Relaxed surfaces of Hf2MnAl3 (R-3m)

Miller indices refer to the conventional cell with roughly a = 5.2 Å, c = 12.8 Å. A slab's termination, or an adsorbate's site, needn't be the most stable one. Unless it was free, the lattice is the bulk crystal's, which may come from another functional.

A (10-11) slab (9 Al, 6 Hf and 3 Mn atoms, net moment 7.4 μB), relaxed in r2SCAN with the first 6 atoms held:
18
Lattice="5.2124 0 0 -2.56 4.5405 0 0 0 26.2614" pbc="T T F"
Hf -1.204 3.748 11.787
Al 1.372 2.243 12.331
Hf 3.949 0.738 12.874
Al 1.372 0.721 14.474
Mn 0.093 2.991 14.474
Al 2.699 2.991 14.474
Hf 1.358 2.252 7.745
Al 3.947 0.74 7.833
Hf -1.243 3.771 8.668
Mn 2.637 1.504 10.124
Al 0.021 1.488 10.193
Al 1.367 3.792 10.193
Hf 4.009 0.703 16.051
Al -1.177 3.733 16.611
Hf 1.388 2.234 17.196
Al -1.207 2.204 18.727
Mn -2.494 4.502 18.749
Al 0.14 4.51 18.727

A (02-21) slab (30 Al, 20 Hf and 10 Mn atoms, net moment 21.2 μB), relaxed in r2SCAN:
60
Lattice="9.0015 0 0 3.0719 10.0583 0 0 0 26.2066" pbc="T T F"
Mn 8.938 0.021 7.636
Al 6.652 0.716 8.496
Hf 5.976 3.693 8.549
Al 8.365 5.693 8.513
Hf 7.541 8.665 8.533
Al 2.263 0.69 8.56
Al 2.99 3.254 8.637
Al 3.738 5.689 8.639
Al 4.562 8.22 8.558
Hf 8.974 2.714 9.029
Hf 10.535 7.82 9.026
Mn 4.487 1.404 9.729
Mn 6.042 6.383 9.698
Hf 10.5 5.042 10.55
Hf 8.942 0.013 10.596
Al 2.239 2.061 10.843
Al 3.79 7.093 10.846
Al 6.737 2.053 10.861
Al 7.529 4.591 10.857
Al 8.276 7.074 10.851
Al 9.036 9.623 10.852
Hf 6.044 9.148 11.122
Hf 4.541 4.113 11.163
Mn 9.003 2.741 11.956
Mn 10.54 7.787 11.961
Hf 4.479 1.383 12.811
Hf 6.019 6.409 12.824
Al 1.482 0.922 13.103
Al 2.238 3.443 13.096
Al 6.765 3.44 13.11
Al 3.018 5.951 13.103
Al 3.799 8.459 13.11
Al 8.273 8.462 13.097
Hf 7.487 0.46 13.396
Hf 9.019 5.493 13.383
Mn 4.499 4.115 14.245
Mn 6.035 9.161 14.25
Hf 10.497 7.789 15.043
Hf 8.994 2.754 15.084
Al 7.509 7.31 15.349
Al 8.301 9.849 15.345
Al 6.002 2.279 15.355
Al 2.246 4.809 15.361
Al 6.762 4.828 15.356
Al 3.797 9.841 15.364
Hf 3.024 1.831 15.611
Hf 4.538 6.86 15.657
Mn 7.48 0.44 16.477
Mn 8.996 5.519 16.508
Hf 4.503 4.082 17.18
Hf 6.064 9.188 17.177
Al 0.702 1.154 17.647
Al 1.474 3.682 17.648
Al 2.298 6.213 17.568
Al 3.046 8.648 17.57
Al 5.314 1.128 17.711
Hf 7.497 3.237 17.674
Al 6.674 6.209 17.693
Hf 9.062 8.209 17.657
Mn 3.028 1.823 18.571

A (11-23) slab (30 Al, 20 Hf and 10 Mn atoms, net moment 25.7 μB), relaxed in r2SCAN:
60
Lattice="5.2124 0 0 0.0925 17.4264 0 0 0 26.1703" pbc="T T F"
Al 3.84 1.978 7.64
Al 0.066 3.918 8.521
Hf 4 6.82 8.518
Al 1.394 8.491 8.525
Hf 1.469 15.436 8.498
Al 4.056 17.032 8.508
Mn 2.72 3.987 8.648
Al 2.717 12.566 8.573
Mn 0.173 12.555 8.671
Hf 1.356 1.175 8.925
Hf 4.024 9.857 9.054
Al 1.371 5.975 9.701
Al 4.048 14.618 9.721
Hf 3.957 1.954 10.638
Hf 1.384 10.675 10.623
Al 1.353 3.556 10.825
Mn 5.253 7.905 10.788
Al 0.121 16.62 10.84
Mn 2.732 16.603 10.79
Al 2.634 7.932 10.878
Al 4.003 12.258 10.884
Hf 4.02 5.155 11.059
Hf 1.464 13.841 11.076
Al 1.381 1.157 11.952
Al 4.029 9.873 12.016
Hf 1.401 5.912 12.794
Hf 4.051 14.629 12.82
Mn 0.08 3.137 13.051
Al 2.68 3.151 13.071
Al 4.025 7.502 13.085
Al 0.158 11.853 13.099
Mn 2.758 11.867 13.119
Al 1.465 16.215 13.085
Hf 3.999 0.375 13.35
Hf 1.436 9.092 13.376
Al 4.021 5.131 14.154
Al 1.457 13.847 14.218
Hf 1.373 1.163 15.095
Hf 4.03 9.849 15.111
Al 4.047 2.746 15.287
Al 0.203 7.072 15.293
Al 1.484 11.448 15.346
Al 2.809 15.811 15.33
Mn 2.797 7.099 15.383
Mn 0.198 15.827 15.38
Hf 1.453 4.329 15.548
Hf 4.093 13.05 15.532
Al 4.002 0.386 16.449
Al 1.466 9.029 16.47
Hf 4.026 5.147 17.116
Hf 1.482 13.829 17.245
Mn 2.664 2.449 17.5
Mn 0.118 11.017 17.523
Al 0.12 2.438 17.597
Al 1.444 6.513 17.646
Al 2.772 11.086 17.649
Hf 4.05 8.184 17.652
Al 4.086 15.398 17.663
Hf 1.461 16.994 17.672
Al 4.21 13.026 18.53

A (11-20) slab (24 Al, 16 Hf and 8 Mn atoms, net moment 17 μB), relaxed in r2SCAN:
48
Lattice="9.0015 0 0 3.0719 8.5743 0 0 0 25.517" pbc="T T F"
Al 6.886 0.197 7.618
Al 5.187 8.378 7.618
Mn 4.501 0 8.832
Al 2.986 2.096 8.762
Mn 1.536 4.287 8.815
Al 9.088 6.479 8.762
Hf 9.036 1.521 8.976
Hf 5.989 2.623 8.961
Hf 6.084 5.951 8.961
Hf 3.038 7.053 8.976
Al 3.824 4.307 9.981
Al 8.249 4.268 9.981
Al 2.264 0.025 10.198
Al 9.809 8.549 10.198
Hf 4.521 1.613 11.428
Hf 1.493 2.671 11.435
Mn 6.037 4.287 11.371
Hf 10.58 5.903 11.435
Hf 7.552 6.962 11.428
Mn 0 0 11.485
Al 7.521 2.147 11.477
Al 4.552 6.427 11.477
Al 3.785 4.261 12.689
Al 8.288 4.314 12.689
Al 6.752 0.027 12.828
Al 5.321 8.548 12.828
Al 3.016 2.14 14.039
Mn 1.536 4.287 14.032
Al 9.057 6.434 14.039
Mn 4.501 0 14.146
Hf 9.044 1.616 14.082
Hf 6.016 2.675 14.089
Hf 6.057 5.9 14.089
Hf 3.029 6.958 14.082
Al 3.8 4.312 15.319
Al 8.273 4.262 15.319
Al 2.288 0.019 15.536
Al 9.785 8.555 15.536
Hf 1.502 2.766 16.54
Hf 10.572 5.809 16.54
Hf 4.548 1.664 16.556
Hf 7.525 6.91 16.556
Mn 0 0 16.702
Mn 6.037 4.287 16.685
Al 7.552 2.192 16.755
Al 4.522 6.383 16.755
Al 3.651 4.09 17.899
Al 8.422 4.484 17.899

A (01-12) slab (9 Al, 6 Hf and 3 Mn atoms, net moment 8.8 μB), relaxed in r2SCAN with the first 6 atoms held:
18
Lattice="5.2124 0 0 0 5.2585 0 0 0 25.1667" pbc="T T F"
Al 0.046 2.629 11.202
Mn 2.652 2.629 11.202
Hf 3.949 0 12.14
Al 1.372 1.315 13.053
Al 1.372 3.944 13.053
Hf 4.009 2.629 13.965
Mn 0.025 0 7.49
Al 2.54 0 7.489
Hf 1.383 2.629 8.528
Al 3.92 1.304 9.378
Al 3.92 3.955 9.378
Hf 1.346 0 10.254
Mn 0.108 0 14.946
Al 2.735 0 14.897
Hf 1.379 2.629 15.864
Al 4.022 1.345 16.818
Al 4.022 3.913 16.818
Hf 1.401 0 17.437

A (21-31) slab (42 Al, 28 Hf and 14 Mn atoms, net moment 34 μB), relaxed in r2SCAN:
84
Lattice="5.2124 0 0 -0.2775 22.8247 0 0 0 26.9397" pbc="T T F"
Al 3.748 5.292 7.632
Hf 1.179 11.653 8.016
Hf 3.898 0.227 8.05
Mn 2.583 2.961 8.346
Al 5.171 3.015 8.304
Al 1.266 8.539 8.306
Mn -0.148 14.336 8.302
Al 2.459 14.397 8.287
Al 3.686 19.97 8.302
Hf 1.207 5.674 9.043
Hf 3.662 17.131 9.115
Al 1.274 0.924 9.196
Al 3.758 12.316 9.177
Hf 3.833 7.487 9.461
Hf 1.081 18.964 9.514
Al 1.094 15.989 9.906
Mn 2.447 10.209 10.001
Mn 4.917 21.62 10.019
Al 3.857 4.472 10.084
Al 5.065 10.138 10.077
Al 2.322 21.581 10.128
Hf 3.839 1.463 10.701
Hf 1.124 12.866 10.66
Al 1.215 8.09 10.899
Al 3.674 19.529 10.916
Hf 3.718 14.755 11.107
Hf 1.245 3.306 11.166
Al 3.751 11.69 11.742
Mn 2.391 17.412 11.706
Al 1.261 0.279 11.791
Al 2.526 5.992 11.775
Mn 5.131 5.988 11.77
Al -0.211 17.418 11.759
Hf 3.785 8.675 12.388
Hf 1.036 20.099 12.413
Al 3.837 3.889 12.638
Al 1.105 15.307 12.558
Hf 1.174 10.503 12.834
Hf 3.622 21.921 12.883
Al 2.428 13.203 13.437
Mn 5.034 13.203 13.449
Mn 2.553 1.779 13.491
Al 5.159 1.78 13.502
Al 1.187 7.491 13.47
Al 3.655 18.903 13.47
Hf 1.201 4.479 14.105
Hf 3.688 15.886 14.056
Al 3.75 11.093 14.301
Al 0.992 22.5 14.382
Hf 1.061 17.708 14.527
Hf 3.803 6.307 14.552
Al 1.114 14.703 15.148
Al 3.836 3.292 15.198
Mn 2.456 8.994 15.17
Al 5.062 8.991 15.165
Al 2.308 20.389 15.181
Mn 4.918 20.395 15.234
Hf 3.869 0.227 15.833
Hf 1.13 11.676 15.774
Al 1.16 6.892 16.041
Al 3.636 18.277 16.024
Hf 3.748 13.52 16.239
Hf 1.251 2.116 16.28
Al 4.988 16.226 16.812
Al 2.522 4.844 16.863
Mn 5.14 4.773 16.939
Al 3.731 10.51 16.856
Mn 2.393 16.187 16.92
Al 1.003 21.818 17.034
Hf 1.016 18.842 17.425
Hf 3.754 7.495 17.479
Al 1.101 14.058 17.744
Al 3.829 2.667 17.763
Hf 3.648 20.676 17.825
Hf 1.168 9.308 17.896
Mn 2.523 0.646 18.637
Al 1.109 6.443 18.633
Al 2.417 11.968 18.636
Mn 5.004 12.021 18.594
Al 3.624 17.837 18.638
Al 5.129 0.585 18.652
Hf 1.196 3.329 18.924
Hf 3.69 14.755 18.889
Al 3.84 9.691 19.308

A (12-32) slab (42 Al, 28 Hf and 14 Mn atoms, net moment 35.6 μB), relaxed in r2SCAN:
84
Lattice="9.0815 0 0 2.8856 13.4497 0 0 0 26.6297" pbc="T T F"
Mn 9.027 0.097 7.624
Al 10.515 6.999 7.57
Hf 6.86 2.013 8.151
Hf 3.687 8.778 8.163
Al 0.883 2.341 8.279
Al 3.731 5.793 8.329
Al 6.795 8.876 8.328
Al 9.675 12.434 8.265
Hf 3.809 2.792 8.895
Hf 9.775 9.449 8.855
Al 5.987 4.744 9.066
Al 2.858 11.42 9.135
Mn 7.457 11.401 9.129
Mn 1.501 4.761 9.163
Hf 8.347 6.722 9.634
Hf 2.227 0.006 9.676
Al 5.236 0.348 9.876
Al 8.323 3.721 9.992
Al 2.238 7.087 10.041
Al 5.216 10.419 10.015
Hf 8.351 0.729 10.417
Hf 5.254 7.439 10.382
Al 1.503 2.706 10.822
Mn 6.036 2.697 10.759
Mn 2.963 9.442 10.814
Al 7.487 9.407 10.826
Hf 9.731 11.447 11.242
Hf 3.742 4.706 11.255
Al 6.752 5.07 11.606
Al 3.794 1.705 11.662
Al 9.788 8.445 11.677
Al 3.669 11.762 11.664
Hf 9.787 5.416 12.046
Hf 6.686 12.153 12.027
Al 6.063 0.696 12.446
Mn 1.531 0.676 12.455
Mn 7.528 7.413 12.488
Al 2.983 7.46 12.507
Hf 8.309 2.704 12.899
Hf 5.223 9.429 12.915
Al 2.254 3.042 13.32
Al 5.249 6.422 13.315
Al 8.244 9.802 13.31
Al 11.232 13.147 13.315
Hf 5.275 3.416 13.715
Hf 2.189 10.141 13.731
Mn 2.969 5.432 14.142
Al 7.515 5.384 14.122
Al 4.434 12.149 14.184
Mn 8.967 12.168 14.175
Hf 3.812 0.691 14.603
Hf 9.792 7.428 14.583
Al 6.828 1.082 14.965
Al 9.791 4.399 14.953
Al 3.745 7.775 15.024
Al 6.704 11.139 14.968
Hf 0.767 1.398 15.388
Hf 6.756 8.138 15.375
Al 3.011 3.438 15.804
Mn 7.535 3.402 15.816
Al 8.994 10.139 15.808
Mn 4.462 10.147 15.87
Hf 5.244 5.406 16.248
Hf 11.228 12.115 16.213
Al 5.282 2.425 16.615
Al 8.26 5.757 16.588
Al 2.174 9.123 16.637
Al 5.262 12.496 16.754
Hf 2.151 6.123 16.996
Hf 8.271 12.838 16.953
Mn 3.041 1.443 17.501
Al 7.64 1.424 17.494
Mn 8.996 8.084 17.466
Al 4.511 8.101 17.563
Hf 6.689 10.053 17.734
Hf 9.804 3.396 17.775
Al 3.702 3.969 18.302
Al 6.767 7.052 18.3
Al 0.823 0.411 18.365
Al 9.614 10.504 18.35
Hf 6.811 4.066 18.467
Hf 3.638 10.832 18.479
Mn 10.552 12.748 19.006
Al 9.065 5.846 19.06
